Relaxed point defects in SiC (P63mc)

Each is one defect in a periodic cell, named by the atoms that it adds and removes. Nearby atoms may have rearranged, and its site needn't be the most stable one. Unless it was free, the lattice is the bulk crystal's, which may come from another functional.

One interstitial Ne atom (C78NeSi78), relaxed in r2SCAN:
157
Lattice="10.7639 2.6634 5.0481 6.1508 5.3267 -10.0961 -1.5377 7.9901 10.0961" pbc="T T T"
Ne 6.15 5.327 -9.229
Si 7.716 6.234 -7.524
C 10.751 6.212 -5.651
C 4.607 6.219 -5.639
C 7.687 6.219 -5.638
Si 4.606 4.438 -5.023
Si 7.691 4.438 -5.021
Si 6.147 7.111 -5.023
Si 9.222 7.105 -5.018
Si 12.278 7.102 -5.023
C 4.612 4.441 -3.126
C 7.688 4.44 -3.124
C 6.149 7.104 -3.127
C 9.222 7.102 -3.124
C 12.284 7.101 -3.126
C 15.305 7.063 -3.096
C 7.692 9.762 -3.129
C 10.759 9.767 -3.128
C 13.823 9.775 -3.129
Si 3.076 3.553 -2.502
Si 6.149 3.553 -2.502
Si 4.612 6.217 -2.501
Si 7.684 6.217 -2.501
Si 10.755 6.214 -2.497
Si 13.803 6.197 -2.476
Si 6.152 8.879 -2.502
Si 9.226 8.876 -2.5
Si 12.294 8.878 -2.5
Si 15.347 8.896 -2.477
C 1.563 0.905 -0.625
C 3.077 3.56 -0.603
C 6.148 3.553 -0.606
C 4.613 6.22 -0.603
C 7.687 6.215 -0.606
C 10.761 6.214 -0.601
C 13.825 6.209 -0.588
C 6.157 8.876 -0.604
C 9.233 8.871 -0.604
C 12.302 8.876 -0.603
C 4.614 11.514 -0.625
C 7.739 11.515 -0.626
C 10.775 11.538 -0.605
C 13.842 11.543 -0.604
Si 3.083 1.781 0.018
Si 4.614 4.445 0.023
Si 7.683 4.441 0.021
Si 10.762 4.439 0.026
Si 1.545 4.458 0.026
Si 3.076 7.106 0.025
Si 6.153 7.102 0.024
Si 9.224 7.099 0.022
Si 12.297 7.102 0.028
Si 4.615 9.759 0.019
Si 7.701 9.75 0.025
Si 10.767 9.762 0.024
Si 13.835 9.769 0.029
Si 6.239 12.38 -0.015
Si 9.249 12.428 0.026
Si 12.307 12.427 0.022
C 3.089 1.786 1.92
C 4.614 4.445 1.92
C 7.682 4.442 1.911
C 10.765 4.443 1.923
C 1.542 4.454 1.922
C 3.076 7.106 1.921
C 6.153 7.102 1.92
C 9.224 7.102 1.916
C 12.303 7.107 1.921
C 4.615 9.752 1.92
C 7.698 9.756 1.922
C 10.766 9.763 1.922
C 13.838 9.768 1.924
C 9.243 12.427 1.923
C 12.306 12.424 1.917
C 15.377 12.424 1.916
C -0.002 1.858 1.952
C 6.222 12.391 1.953
Si 3.077 3.56 2.548
Si 6.148 3.553 2.545
Si 9.216 3.558 2.541
Si 1.54 6.223 2.549
Si 4.614 6.219 2.547
Si 7.688 6.214 2.546
Si 10.764 6.227 2.532
Si 3.073 8.877 2.549
Si 6.155 8.875 2.549
Si 9.229 8.873 2.549
Si 12.304 8.881 2.55
Si 10.771 11.538 2.549
Si 13.842 11.543 2.549
Si 9.23 14.205 2.547
Si 12.291 14.199 2.529
Si 4.613 11.51 2.572
Si 7.723 11.523 2.574
C 3.071 3.553 4.446
C 6.14 3.551 4.444
C 9.198 3.568 4.423
C 1.539 6.218 4.446
C 4.613 6.218 4.444
C 7.685 6.223 4.445
C 10.762 6.273 4.423
C 3.074 8.881 4.445
C 6.15 8.882 4.447
C 9.221 8.885 4.446
C 12.303 8.888 4.446
C 10.758 11.535 4.446
C 13.835 11.541 4.446
C 12.25 14.177 4.421
C -0.001 3.567 4.46
C 4.611 11.539 4.459
C 7.697 11.537 4.463
Si 10.762 4.541 5.032
Si 13.75 15.043 5.031
Si 1.538 4.443 5.075
Si 4.607 4.442 5.071
Si 7.677 4.444 5.066
Si 3.076 7.106 5.069
Si 6.148 7.107 5.072
Si 9.215 7.121 5.076
Si 1.536 9.764 5.076
Si 4.612 9.764 5.078
Si 7.687 9.767 5.081
Si 10.76 9.765 5.074
Si 9.226 12.427 5.08
Si 12.29 12.413 5.076
C 0.006 7.1 6.971
C 3.082 7.105 6.963
C 6.15 7.107 6.969
C 9.219 7.118 6.972
C 1.544 9.767 6.964
C 4.614 9.766 6.972
C 7.686 9.769 6.975
C 10.759 9.764 6.971
C 9.225 12.429 6.975
C 12.29 12.418 6.973
Si 1.552 6.208 7.579
Si 4.616 6.216 7.594
Si 7.686 6.221 7.596
Si 10.763 6.256 7.62
Si 0.01 8.883 7.59
Si 3.077 8.879 7.595
Si 6.15 8.881 7.598
Si 9.22 8.885 7.601
Si 7.686 11.543 7.599
Si 10.758 11.535 7.602
C 3.082 8.876 9.492
C 6.152 8.878 9.494
C 9.225 8.881 9.498
C 7.685 11.543 9.496
C 10.762 11.54 9.498
Si 9.225 7.105 10.125
Si 4.614 9.767 10.116
Si 7.687 9.767 10.122
Si 10.764 9.766 10.123
C 4.611 9.769 12.01
C 7.686 9.764 12.019
Si 9.227 8.868 12.639
